Relaxed structures: HfNCl on WSi2N4

In the stack, the two sheets are strained by up to about 3% to share a cell.

The stack (Cl18Hf18N70Si26W13), relaxed in r2SCAN+rVV10:
145
Lattice="10.566 0 0 -5.283 9.1504 0 0 0 30.4261" pbc="T T F"
N 1.626 0.469 7.022
N 9.347 1.173 7.022
N 6.502 1.877 7.021
N 3.657 2.581 7.021
N 0.813 3.285 7.021
N -2.032 3.989 7.021
N 5.689 4.693 7.021
N 2.844 5.397 7.021
N 0 6.1 7.02
N -2.844 6.804 7.021
N 4.876 7.508 7.022
N 2.032 8.212 7.021
N -0.813 8.915 7.021
Si 6.096 0.235 7.5
Si 3.251 0.938 7.501
Si 0.407 1.643 7.5
Si 8.128 2.347 7.5
Si 5.283 3.05 7.5
Si 2.438 3.754 7.5
Si -0.406 4.458 7.5
Si 7.315 5.162 7.5
Si 4.47 5.866 7.501
Si 1.625 6.57 7.5
Si -1.219 7.273 7.5
Si -4.064 7.977 7.5
Si 3.657 8.681 7.5
N 6.095 0.235 9.237
N 3.251 0.938 9.238
N 0.407 1.643 9.237
N 8.128 2.347 9.237
N 5.283 3.05 9.237
N 2.439 3.754 9.237
N -0.405 4.459 9.238
N 7.315 5.161 9.238
N 4.469 5.866 9.238
N 1.625 6.57 9.238
N -1.219 7.272 9.238
N -4.064 7.976 9.238
N 3.657 8.681 9.237
W 0 0 10.483
W 7.721 0.705 10.483
W 4.877 1.408 10.484
W 2.033 2.112 10.484
W -0.812 2.816 10.484
W 6.908 3.52 10.484
W 4.064 4.223 10.484
W 1.22 4.927 10.485
W -1.625 5.631 10.485
W 6.095 6.334 10.484
W 3.25 7.039 10.484
W 0.406 7.743 10.485
W -2.438 8.446 10.485
N 6.095 0.236 11.731
N 3.252 0.938 11.732
N 0.408 1.642 11.728
N 8.128 2.348 11.729
N 5.283 3.051 11.732
N 2.44 3.754 11.732
N -0.405 4.458 11.732
N 7.314 5.161 11.732
N 4.469 5.864 11.731
N 1.625 6.57 11.732
N -1.219 7.272 11.733
N -4.064 7.976 11.729
N 3.657 8.682 11.727
Si 6.095 0.237 13.468
Si 3.251 0.937 13.469
Si 0.408 1.641 13.463
Si 8.13 2.348 13.465
Si 5.283 3.051 13.47
Si 2.44 3.753 13.47
Si -0.404 4.458 13.469
Si 7.314 5.161 13.47
Si 4.468 5.866 13.468
Si 1.625 6.571 13.469
Si -1.22 7.272 13.471
Si -4.066 7.975 13.466
Si 3.656 8.683 13.462
N 1.624 0.466 13.942
N 9.349 1.174 13.936
N 6.505 1.88 13.946
N 0.815 3.282 13.945
N -2.029 3.989 13.947
N 2.843 5.397 13.95
N -2.847 6.803 13.949
N 4.873 7.509 13.94
N 2.032 8.216 13.943
N 3.658 2.579 13.951
N 5.688 4.693 13.95
N 0.001 6.1 13.952
N -0.812 8.916 13.95
Cl 2.074 1.191 17.19
Cl 5.592 1.186 17.186
Cl 9.111 1.187 17.195
Cl 0.306 4.24 17.188
Cl 3.833 4.236 17.185
Cl 7.35 4.237 17.186
Cl -1.449 7.288 17.185
Cl 2.072 7.28 17.189
Cl 5.598 7.286 17.19
Hf 0.31 2.204 19.002
Hf 3.832 2.203 19
Hf 7.354 2.203 19.001
Hf -1.45 5.253 19
Hf 2.071 5.255 19.001
Hf 5.594 5.253 19
Hf -3.212 8.303 19.001
Hf 0.309 8.304 19
Hf 3.832 8.304 19.002
N 0.31 0.17 19.464
N 3.832 0.17 19.465
N 7.353 0.169 19.465
N -1.451 3.221 19.465
N 2.071 3.221 19.465
N 5.593 3.22 19.465
N -3.211 6.27 19.465
N 0.31 6.271 19.465
N 3.833 6.27 19.465
N 0.31 2.204 21.179
N 3.832 2.203 21.179
N 7.354 2.203 21.178
N -1.451 5.254 21.179
N 2.071 5.254 21.178
N 5.593 5.254 21.178
N -3.212 8.303 21.179
N 0.31 8.304 21.179
N 3.832 8.304 21.179
Hf 0.31 0.17 21.643
Hf 3.832 0.17 21.642
Hf 7.354 0.17 21.643
Hf -1.451 3.221 21.642
Hf 2.071 3.221 21.642
Hf 5.593 3.22 21.642
Hf -3.212 6.27 21.642
Hf 0.31 6.271 21.643
Hf 3.832 6.27 21.643
Cl 2.071 1.187 23.455
Cl 5.593 1.188 23.456
Cl 9.116 1.188 23.456
Cl 0.309 4.237 23.456
Cl 3.832 4.237 23.456
Cl 7.353 4.235 23.456
Cl -1.451 7.286 23.456
Cl 2.071 7.288 23.456
Cl 5.594 7.286 23.456
